Relaxed structures: Cmcm YGe(010) on Imma Zn2SnO4(010) [spinel (110)]

6 cells of YGe(010) on 2 of Zn2SnO4(010), with [100] along [001]; the film is strained by +1.2% and +1.2% in the plane and −0.2% along its normal. The learned potential PET-MAD placed the film on the substrate, for up to three pairs of terminations. DFT then relaxed up to 6 Å on each side of the interface, with the rest of the substrate held and the rest of the film rigid, and the same atoms of each slab alone.

The interface (36 Ge, 128 O, 32 Sn, 36 Y and 64 Zn atoms), relaxed in r2SCAN+rVV10:
296
Lattice="0 8.6596 0 -11.9688 0 0 0 0 53.76" pbc="T T F"
O -10.431 4.571 7.404
O -7.521 4.571 7.402
O -4.446 4.571 7.404
O -1.537 4.571 7.402
O -10.515 8.418 7.402
O -7.44 8.416 7.403
O -4.531 8.418 7.402
O -1.456 8.416 7.403
Zn -10.473 6.496 7.64
Zn -7.479 6.494 7.638
Zn -4.488 6.496 7.64
Zn -1.495 6.494 7.638
Zn -8.977 0.754 7.833
Zn -2.993 0.754 7.833
Zn -11.968 3.574 7.833
Zn -5.983 3.574 7.833
Sn -5.984 0.033 8.793
Sn 0 0.033 8.793
Sn -8.975 4.294 8.793
Sn -2.99 4.294 8.793
O -5.986 2.065 8.979
O -0.001 2.065 8.979
O -8.978 2.263 8.98
O -2.993 2.263 8.98
O -8.976 6.356 8.952
O -2.991 6.356 8.952
O -5.984 6.633 8.953
O 0.001 6.633 8.953
O -10.578 0.06 10.44
O -7.376 0.06 10.44
O -4.593 0.06 10.44
O -1.391 0.06 10.44
O -10.368 4.268 10.44
O -7.584 4.269 10.441
O -4.384 4.268 10.44
O -1.6 4.269 10.441
Zn -10.473 2.165 10.494
Zn -7.481 2.165 10.494
Zn -4.488 2.165 10.494
Zn -1.496 2.165 10.494
Zn -5.984 5.482 10.527
Zn 0 5.482 10.527
Zn -8.976 7.506 10.527
Zn -2.992 7.506 10.527
O -5.986 2.042 11.919
O -0.002 2.042 11.919
O -8.978 2.287 11.92
O -2.993 2.287 11.92
Sn -5.984 0 11.999
Sn 0 0 11.999
Sn -8.977 4.33 11.999
Sn -2.992 4.33 11.999
O -8.977 6.368 12.105
O -2.992 6.368 12.105
O -5.984 6.622 12.105
O 0 6.622 12.105
Zn -8.977 1.222 13.558
Zn -2.992 1.222 13.558
Zn -5.984 3.108 13.558
Zn 0 3.108 13.558
O -10.376 4.335 13.558
O -7.577 4.335 13.558
O -4.391 4.335 13.558
O -1.593 4.335 13.558
Zn -10.473 6.495 13.558
Zn -7.481 6.495 13.558
Zn -4.488 6.495 13.558
Zn -1.496 6.495 13.558
O -10.57 8.654 13.558
O -7.384 8.654 13.558
O -4.585 8.654 13.558
O -1.399 8.654 13.558
O -8.977 6.368 15.012
O -2.992 6.368 15.012
O -5.984 6.622 15.012
O 0 6.622 15.012
Sn -5.984 0 15.117
Sn 0 0 15.117
Sn -8.977 4.33 15.117
Sn -2.992 4.33 15.117
O -5.984 2.038 15.223
O 0 2.038 15.223
O -8.977 2.292 15.223
O -2.992 2.292 15.223
O -10.57 0.006 16.676
O -7.384 0.006 16.676
O -4.585 0.006 16.676
O -1.399 0.006 16.676
Zn -10.473 2.165 16.676
Zn -7.481 2.165 16.676
Zn -4.488 2.165 16.676
Zn -1.496 2.165 16.676
O -10.376 4.324 16.676
O -7.577 4.324 16.676
O -4.391 4.324 16.676
O -1.593 4.324 16.676
Zn -5.984 5.552 16.676
Zn 0 5.552 16.676
Zn -8.977 7.438 16.676
Zn -2.992 7.438 16.676
O -5.984 2.038 18.13
O 0 2.038 18.13
O -8.977 2.292 18.13
O -2.992 2.292 18.13
Sn -5.984 0 18.235
Sn 0 0 18.235
Sn -8.977 4.33 18.235
Sn -2.992 4.33 18.235
O -8.977 6.368 18.341
O -2.992 6.368 18.341
O -5.984 6.622 18.341
O 0 6.622 18.341
Zn -8.977 1.222 19.794
Zn -2.992 1.222 19.794
Zn -5.984 3.108 19.794
Zn 0 3.108 19.794
O -10.376 4.335 19.794
O -7.577 4.335 19.794
O -4.391 4.335 19.794
O -1.593 4.335 19.794
Zn -10.473 6.495 19.794
Zn -7.481 6.495 19.794
Zn -4.488 6.495 19.794
Zn -1.496 6.495 19.794
O -10.57 8.654 19.794
O -7.384 8.654 19.794
O -4.585 8.654 19.794
O -1.399 8.654 19.794
O -8.977 6.368 21.248
O -2.992 6.368 21.248
O -5.984 6.622 21.248
O 0 6.622 21.248
Sn -5.984 0 21.353
Sn 0 0 21.353
Sn -8.977 4.33 21.353
Sn -2.992 4.33 21.353
O -5.984 2.038 21.459
O 0 2.038 21.459
O -8.977 2.292 21.459
O -2.992 2.292 21.459
O -10.57 0.006 22.912
O -7.384 0.006 22.912
O -4.585 0.006 22.912
O -1.399 0.006 22.912
Zn -10.473 2.165 22.912
Zn -7.481 2.165 22.912
Zn -4.488 2.165 22.912
Zn -1.496 2.165 22.912
O -10.376 4.324 22.912
O -7.577 4.324 22.912
O -4.391 4.324 22.912
O -1.593 4.324 22.912
Zn -5.984 5.552 22.912
Zn 0 5.552 22.912
Zn -8.977 7.438 22.912
Zn -2.992 7.438 22.912
O -5.984 2.038 24.366
O 0 2.038 24.366
O -8.977 2.292 24.366
O -2.992 2.292 24.366
Sn -5.984 0 24.471
Sn 0 0 24.471
Sn -8.977 4.33 24.471
Sn -2.992 4.33 24.471
O -8.977 6.368 24.577
O -2.992 6.368 24.577
O -5.984 6.622 24.577
O 0 6.622 24.577
Zn -8.972 1.229 26.025
Zn -2.995 1.206 26.006
Zn -11.968 3.111 26.029
Zn -5.985 3.101 26.033
O -10.38 4.329 26.023
O -7.588 4.329 26.04
O -4.396 4.336 26.029
O -1.59 4.333 26.019
Zn -10.482 6.48 26.029
Zn -7.489 6.491 26.028
Zn -4.497 6.492 26.006
Zn -1.489 6.494 26.033
O -10.568 8.654 26.038
O -7.387 8.653 26.024
O -4.591 8.655 26.03
O -1.386 8.656 26.019
O -3.008 6.362 27.437
O -8.993 6.357 27.464
O -11.961 6.618 27.513
O -5.985 6.625 27.454
Sn -5.996 0.015 27.578
O -3.038 2.296 27.648
Sn -8.996 4.307 27.59
Sn -2.986 4.333 27.577
Sn -11.957 8.656 27.586
O -5.985 2.05 27.704
O -11.946 2.054 27.732
O -8.988 2.267 27.697
O -1.483 0.059 28.981
Zn -1.534 2.167 29.003
Zn -5.944 5.445 29.018
Zn -3.057 7.493 29.034
O -7.584 4.31 29.146
O -1.538 4.322 29.075
Zn -9.057 7.525 29.054
O -7.393 8.652 29.13
Zn -10.485 2.139 29.194
Zn -4.458 2.143 29.201
Zn -7.474 2.153 29.163
O -10.346 4.31 29.157
O -4.294 4.311 29.205
Zn -11.914 5.536 29.192
O -4.655 8.653 29.163
O -10.724 0.001 29.263
O -2.839 2.247 30.537
O -5.952 2.083 30.581
O -8.967 2.254 30.561
Sn -8.904 4.459 30.724
Sn -2.863 4.457 30.722
O -5.928 6.341 30.712
O -8.935 6.559 30.704
O -2.855 6.55 30.699
Sn -6.061 8.456 30.708
Sn -0.343 8.529 30.751
O -11.809 1.979 30.983
O -11.834 6.459 30.996
Y -10.042 2.104 32.419
Y -1.724 2.093 32.401
Y -10.06 6.534 32.502
Y -1.749 6.546 32.551
Y -5.87 2.152 32.677
Y -5.847 6.361 32.792
Ge -7.963 8.628 33.53
Ge -3.82 8.636 33.513
Ge -11.864 4.288 33.573
Ge -7.807 4.279 33.559
Ge -3.911 4.268 33.551
Ge -11.727 8.645 33.681
Ge -9.871 4.287 35.22
Ge -1.856 4.288 35.238
Ge -5.839 8.624 35.223
Ge -9.821 8.621 35.343
Ge -1.891 8.623 35.28
Ge -5.845 4.284 35.355
Y -7.869 2.124 35.748
Y -7.871 6.455 35.749
Y -11.841 2.131 35.774
Y -3.835 2.118 35.764
Y -11.839 6.454 35.776
Y -3.834 6.46 35.77
Y -9.838 4.29 38.192
Y -5.849 4.29 38.192
Y -1.859 4.29 38.192
Y -9.838 8.62 38.192
Y -5.849 8.62 38.192
Y -1.859 8.62 38.192
Ge -11.833 2.125 38.755
Ge -7.843 2.125 38.755
Ge -3.854 2.125 38.755
Ge -11.833 6.455 38.755
Ge -7.843 6.455 38.755
Ge -3.854 6.455 38.755
Ge -9.838 2.125 40.57
Ge -5.849 2.125 40.57
Ge -1.859 2.125 40.57
Ge -9.838 6.455 40.57
Ge -5.849 6.455 40.57
Ge -1.859 6.455 40.57
Y -11.833 4.29 41.133
Y -7.843 4.29 41.133
Y -3.854 4.29 41.133
Y -11.833 8.62 41.133
Y -7.843 8.62 41.133
Y -3.854 8.62 41.133
Y -9.842 2.126 43.514
Y -5.853 2.126 43.514
Y -1.863 2.126 43.514
Y -9.842 6.456 43.514
Y -5.853 6.456 43.514
Y -1.863 6.456 43.514
Ge -11.838 4.292 44.087
Ge -7.848 4.292 44.087
Ge -3.858 4.292 44.087
Ge -11.838 8.622 44.087
Ge -7.848 8.622 44.087
Ge -3.858 8.622 44.087
Ge -9.847 4.295 45.948
Ge -5.857 4.295 45.948
Ge -1.868 4.295 45.948
Ge -9.847 8.624 45.948
Ge -5.857 8.624 45.948
Ge -1.868 8.624 45.948
Y -11.842 2.131 46.355
Y -7.852 2.131 46.355
Y -3.863 2.131 46.355
Y -11.842 6.461 46.355
Y -7.852 6.461 46.355
Y -3.863 6.461 46.355

The strained slab of Cmcm YGe(010) alone (36 Ge and 36 Y atoms), relaxed in r2SCAN+rVV10:
72
Lattice="0 8.6596 0 -11.9688 0 0 0 0 26.88" pbc="T T F"
Y -9.834 2.115 6.739
Y -5.845 2.115 6.739
Y -1.855 2.115 6.739
Y -9.834 6.445 6.739
Y -5.845 6.445 6.739
Y -1.855 6.445 6.739
Ge -11.829 4.28 7.125
Ge -7.84 4.28 7.125
Ge -3.85 4.28 7.125
Ge -11.829 8.61 7.125
Ge -7.84 8.61 7.125
Ge -3.85 8.61 7.125
Ge -9.834 4.28 9.021
Ge -5.845 4.28 9.021
Ge -1.855 4.28 9.021
Ge -9.834 8.61 9.021
Ge -5.845 8.61 9.021
Ge -1.855 8.61 9.021
Y -11.829 2.115 9.57
Y -7.839 2.115 9.57
Y -3.849 2.115 9.57
Y -11.829 6.444 9.57
Y -7.839 6.444 9.57
Y -3.849 6.444 9.57
Y -9.832 4.278 11.969
Y -5.843 4.278 11.969
Y -1.853 4.278 11.969
Y -9.832 8.608 11.969
Y -5.843 8.608 11.969
Y -1.853 8.608 11.969
Ge -11.827 2.113 12.532
Ge -7.838 2.113 12.532
Ge -3.848 2.113 12.532
Ge -11.827 6.443 12.532
Ge -7.838 6.443 12.532
Ge -3.848 6.443 12.532
Ge -9.832 2.113 14.347
Ge -5.843 2.113 14.347
Ge -1.853 2.113 14.347
Ge -9.832 6.443 14.347
Ge -5.843 6.443 14.347
Ge -1.853 6.443 14.347
Y -11.827 4.278 14.91
Y -7.838 4.278 14.91
Y -3.848 4.278 14.91
Y -11.827 8.608 14.91
Y -7.838 8.608 14.91
Y -3.848 8.608 14.91
Y -9.836 2.114 17.291
Y -5.847 2.114 17.291
Y -1.857 2.114 17.291
Y -9.836 6.444 17.291
Y -5.847 6.444 17.291
Y -1.857 6.444 17.291
Ge -11.832 4.28 17.864
Ge -7.842 4.28 17.864
Ge -3.853 4.28 17.864
Ge -11.832 8.61 17.864
Ge -7.842 8.61 17.864
Ge -3.853 8.61 17.864
Ge -9.841 4.283 19.725
Ge -5.851 4.283 19.725
Ge -1.862 4.283 19.725
Ge -9.841 8.613 19.725
Ge -5.851 8.613 19.725
Ge -1.862 8.613 19.725
Y -11.836 2.119 20.133
Y -7.847 2.119 20.133
Y -3.857 2.119 20.133
Y -11.836 6.449 20.133
Y -7.847 6.449 20.133
Y -3.857 6.449 20.133

The interface (36 Ge, 128 O, 32 Sn, 36 Y and 64 Zn atoms), relaxed in r2SCAN+rVV10:
296
Lattice="0 8.6596 0 -11.9688 0 0 0 0 53.76" pbc="T T F"
O -10.431 4.571 7.132
O -7.521 4.571 7.13
O -4.446 4.571 7.132
O -1.537 4.571 7.13
O -10.515 8.418 7.13
O -7.44 8.416 7.131
O -4.531 8.418 7.13
O -1.456 8.416 7.131
Zn -10.473 6.496 7.369
Zn -7.479 6.494 7.367
Zn -4.488 6.496 7.369
Zn -1.495 6.494 7.367
Zn -8.977 0.754 7.561
Zn -2.993 0.754 7.561
Zn -11.968 3.574 7.562
Zn -5.983 3.574 7.562
Sn -5.984 0.033 8.522
Sn 0 0.033 8.522
Sn -8.975 4.294 8.522
Sn -2.99 4.294 8.522
O -5.986 2.065 8.707
O -0.001 2.065 8.707
O -8.978 2.263 8.708
O -2.993 2.263 8.708
O -8.976 6.356 8.68
O -2.991 6.356 8.68
O -5.984 6.633 8.681
O 0.001 6.633 8.681
O -10.578 0.06 10.169
O -7.376 0.06 10.168
O -4.593 0.06 10.169
O -1.391 0.06 10.168
Zn -10.473 2.165 10.222
Zn -7.481 2.165 10.222
Zn -4.488 2.165 10.222
Zn -1.496 2.165 10.222
O -10.368 4.268 10.168
O -7.584 4.269 10.169
O -4.384 4.268 10.168
O -1.6 4.269 10.169
Zn -5.984 5.482 10.256
Zn 0 5.482 10.256
Zn -8.976 7.506 10.255
Zn -2.992 7.506 10.255
O -5.986 2.042 11.648
O -0.002 2.042 11.648
O -8.978 2.287 11.649
O -2.993 2.287 11.649
Sn -5.984 0 11.728
Sn 0 0 11.728
Sn -8.977 4.33 11.728
Sn -2.992 4.33 11.728
O -8.977 6.368 11.833
O -2.992 6.368 11.833
O -5.984 6.622 11.833
O 0 6.622 11.833
Zn -8.977 1.222 13.287
Zn -2.992 1.222 13.287
Zn -5.984 3.108 13.287
Zn 0 3.108 13.287
O -10.376 4.335 13.287
O -7.577 4.335 13.287
O -4.391 4.335 13.287
O -1.593 4.335 13.287
Zn -10.473 6.495 13.287
Zn -7.481 6.495 13.287
Zn -4.488 6.495 13.287
Zn -1.496 6.495 13.287
O -10.57 8.654 13.287
O -7.384 8.654 13.287
O -4.585 8.654 13.287
O -1.399 8.654 13.287
O -8.977 6.368 14.74
O -2.992 6.368 14.74
O -5.984 6.622 14.74
O 0 6.622 14.74
Sn -5.984 0 14.846
Sn 0 0 14.846
Sn -8.977 4.33 14.846
Sn -2.992 4.33 14.846
O -5.984 2.038 14.951
O 0 2.038 14.951
O -8.977 2.292 14.951
O -2.992 2.292 14.951
O -10.57 0.006 16.405
O -7.384 0.006 16.405
O -4.585 0.006 16.405
O -1.399 0.006 16.405
Zn -10.473 2.165 16.405
Zn -7.481 2.165 16.405
Zn -4.488 2.165 16.405
Zn -1.496 2.165 16.405
O -10.376 4.324 16.405
O -7.577 4.324 16.405
O -4.391 4.324 16.405
O -1.593 4.324 16.405
Zn -5.984 5.552 16.405
Zn 0 5.552 16.405
Zn -8.977 7.438 16.405
Zn -2.992 7.438 16.405
O -5.984 2.038 17.858
O 0 2.038 17.858
O -8.977 2.292 17.858
O -2.992 2.292 17.858
Sn -5.984 0 17.964
Sn 0 0 17.964
Sn -8.977 4.33 17.964
Sn -2.992 4.33 17.964
O -8.977 6.368 18.069
O -2.992 6.368 18.069
O -5.984 6.622 18.069
O 0 6.622 18.069
Zn -8.977 1.222 19.523
Zn -2.992 1.222 19.523
Zn -5.984 3.108 19.523
Zn 0 3.108 19.523
O -10.376 4.335 19.523
O -7.577 4.335 19.523
O -4.391 4.335 19.523
O -1.593 4.335 19.523
Zn -10.473 6.495 19.523
Zn -7.481 6.495 19.523
Zn -4.488 6.495 19.523
Zn -1.496 6.495 19.523
O -10.57 8.654 19.523
O -7.384 8.654 19.523
O -4.585 8.654 19.523
O -1.399 8.654 19.523
O -8.977 6.368 20.976
O -2.992 6.368 20.976
O -5.984 6.622 20.976
O 0 6.622 20.976
Sn -5.984 0 21.082
Sn 0 0 21.082
Sn -8.977 4.33 21.082
Sn -2.992 4.33 21.082
O -5.984 2.038 21.187
O 0 2.038 21.187
O -8.977 2.292 21.187
O -2.992 2.292 21.187
O -10.57 0.006 22.641
O -7.384 0.006 22.641
O -4.585 0.006 22.641
O -1.399 0.006 22.641
Zn -10.473 2.165 22.641
Zn -7.481 2.165 22.641
Zn -4.488 2.165 22.641
Zn -1.496 2.165 22.641
O -10.376 4.324 22.641
O -7.577 4.324 22.641
O -4.391 4.324 22.641
O -1.593 4.324 22.641
Zn -5.984 5.552 22.641
Zn 0 5.552 22.641
Zn -8.977 7.438 22.641
Zn -2.992 7.438 22.641
O -5.984 2.038 24.094
O 0 2.038 24.094
O -8.977 2.292 24.094
O -2.992 2.292 24.094
Sn -5.984 0 24.2
Sn 0 0 24.2
Sn -8.977 4.33 24.2
Sn -2.992 4.33 24.2
O -8.977 6.368 24.305
O -2.992 6.368 24.305
O -5.984 6.622 24.305
O 0 6.622 24.305
O -10.561 0.017 25.745
Zn -11.959 3.11 25.749
O -1.589 4.323 25.745
Zn -10.458 6.498 25.741
Zn -1.503 6.504 25.746
O -1.388 0.015 25.759
Zn -8.956 1.231 25.762
Zn -2.992 1.22 25.751
Zn -5.986 3.093 25.768
O -10.368 4.327 25.759
O -7.576 4.327 25.761
O -4.389 4.327 25.755
Zn -7.475 6.492 25.755
Zn -4.48 6.497 25.756
O -7.365 8.659 25.772
O -4.581 8.656 25.757
O -11.961 6.634 27.122
O -8.963 6.347 27.191
O -2.989 6.35 27.205
O -5.973 6.631 27.179
Sn -11.944 0.02 27.305
Sn -5.958 0.011 27.333
Sn -8.976 4.3 27.325
Sn -2.983 4.299 27.297
O -8.951 2.271 27.43
O -2.98 2.261 27.427
O -5.96 2.047 27.451
O -11.95 2.063 27.454
Zn -0.009 5.456 28.728
O -1.609 4.336 28.832
Zn -5.993 5.485 28.756
Zn -8.915 7.496 28.782
Zn -2.934 7.482 28.83
Zn -10.507 2.12 28.93
Zn -4.399 2.112 28.923
Zn -1.418 2.118 28.879
Zn -7.441 2.172 28.914
O -10.375 4.325 28.863
O -4.366 4.327 28.859
O -7.63 4.385 28.915
O -10.546 8.648 28.851
O -7.302 8.626 28.918
O -4.558 8.626 28.895
O -1.319 8.658 28.889
O -8.964 2.365 30.227
Sn -11.868 7.609 30.2
O -5.897 1.986 30.299
O -2.792 2.386 30.298
Sn -3.012 4.514 30.411
Sn -9.037 4.514 30.484
O -5.891 6.394 30.46
O -9.281 6.601 30.514
Sn -5.913 8.47 30.507
O -11.783 1.999 30.602
O -2.625 6.544 30.556
O -1.084 4.459 31.704
Y -9.968 1.871 32.017
Y -1.452 2.237 32.005
Y -5.858 2.361 32.4
Ge -11.312 4.383 32.544
Y -5.849 6.101 32.559
Y -1.872 6.333 32.621
Y -9.596 6.701 32.66
Ge -7.461 8.625 32.734
Ge -11.902 8.444 32.774
Ge -4.345 8.595 32.786
Ge -8.019 4.2 32.889
Ge -3.796 4.183 32.909
Y -11.514 4.266 35.429
Y -11.591 8.627 35.504
Y -7.516 8.63 35.504
Y -3.601 8.636 35.492
Y -7.621 4.286 35.561
Y -3.604 4.276 35.574
Ge -9.596 2.1 36.136
Ge -5.608 2.139 36.121
Ge -1.579 2.132 36.124
Ge -5.601 6.442 36.127
Ge -1.615 6.441 36.071
Ge -9.584 6.478 36.103
Ge -11.573 2.123 37.91
Ge -7.583 2.123 37.91
Ge -3.594 2.123 37.91
Ge -11.573 6.452 37.91
Ge -7.583 6.452 37.91
Ge -3.594 6.452 37.91
Y -9.578 4.287 38.473
Y -5.589 4.287 38.473
Y -1.599 4.287 38.473
Y -9.578 8.617 38.473
Y -5.589 8.617 38.473
Y -1.599 8.617 38.473
Y -11.573 2.123 40.862
Y -7.583 2.123 40.862
Y -3.594 2.123 40.862
Y -11.573 6.452 40.862
Y -7.583 6.452 40.862
Y -3.594 6.452 40.862
Ge -9.578 4.288 41.425
Ge -5.588 4.288 41.425
Ge -1.599 4.288 41.425
Ge -9.578 8.617 41.425
Ge -5.588 8.617 41.425
Ge -1.599 8.617 41.425
Ge -11.574 4.287 43.196
Ge -7.584 4.287 43.196
Ge -3.594 4.287 43.196
Ge -11.574 8.617 43.196
Ge -7.584 8.617 43.196
Ge -3.594 8.617 43.196
Y -9.579 2.12 43.803
Y -5.589 2.12 43.803
Y -1.6 2.12 43.803
Y -9.579 6.45 43.803
Y -5.589 6.45 43.803
Y -1.6 6.45 43.803
Y -11.58 4.286 46.382
Y -7.59 4.286 46.382
Y -3.6 4.286 46.382
Y -11.58 8.616 46.382
Y -7.59 8.616 46.382
Y -3.6 8.616 46.382
Ge -9.585 2.121 46.618
Ge -5.595 2.121 46.618
Ge -1.605 2.121 46.618
Ge -9.585 6.451 46.618
Ge -5.595 6.451 46.618
Ge -1.605 6.451 46.618

The strained slab of Cmcm YGe(010) alone (36 Ge and 36 Y atoms), relaxed in r2SCAN+rVV10:
72
Lattice="0 8.6596 0 -11.9688 0 0 0 0 28" pbc="T T F"
Ge -11.4 0.013 7.05
Ge -7.411 0.013 7.05
Ge -3.421 0.013 7.05
Ge -11.4 4.342 7.05
Ge -7.411 4.342 7.05
Ge -3.421 4.342 7.05
Y -9.407 2.178 7.286
Y -5.417 2.178 7.286
Y -1.427 2.178 7.286
Y -9.407 6.507 7.286
Y -5.417 6.507 7.286
Y -1.427 6.507 7.286
Y -11.4 0.011 9.865
Y -7.41 0.011 9.865
Y -3.421 0.011 9.865
Y -11.4 4.341 9.865
Y -7.41 4.341 9.865
Y -3.421 4.341 9.865
Ge -9.406 2.178 10.473
Ge -5.416 2.178 10.473
Ge -1.427 2.178 10.473
Ge -9.406 6.507 10.473
Ge -5.416 6.507 10.473
Ge -1.427 6.507 10.473
Ge -11.399 2.179 12.243
Ge -7.41 2.179 12.243
Ge -3.42 2.179 12.243
Ge -11.399 6.508 12.243
Ge -7.41 6.508 12.243
Ge -3.42 6.508 12.243
Y -9.405 0.014 12.806
Y -5.415 0.014 12.806
Y -1.425 0.014 12.806
Y -9.405 4.343 12.806
Y -5.415 4.343 12.806
Y -1.425 4.343 12.806
Y -11.399 2.178 15.195
Y -7.41 2.178 15.195
Y -3.42 2.178 15.195
Y -11.399 6.508 15.195
Y -7.41 6.508 15.195
Y -3.42 6.508 15.195
Ge -9.405 0.014 15.757
Ge -5.415 0.014 15.757
Ge -1.425 0.014 15.757
Ge -9.405 4.343 15.757
Ge -5.415 4.343 15.757
Ge -1.425 4.343 15.757
Ge -11.4 0.013 17.528
Ge -7.411 0.013 17.528
Ge -3.421 0.013 17.528
Ge -11.4 4.343 17.528
Ge -7.411 4.343 17.528
Ge -3.421 4.343 17.528
Y -9.405 2.176 18.135
Y -5.416 2.176 18.135
Y -1.426 2.176 18.135
Y -9.405 6.506 18.135
Y -5.416 6.506 18.135
Y -1.426 6.506 18.135
Y -11.406 0.012 20.714
Y -7.417 0.012 20.714
Y -3.427 0.012 20.714
Y -11.406 4.342 20.714
Y -7.417 4.342 20.714
Y -3.427 4.342 20.714
Ge -9.411 2.177 20.95
Ge -5.421 2.177 20.95
Ge -1.432 2.177 20.95
Ge -9.411 6.507 20.95
Ge -5.421 6.507 20.95
Ge -1.432 6.507 20.95
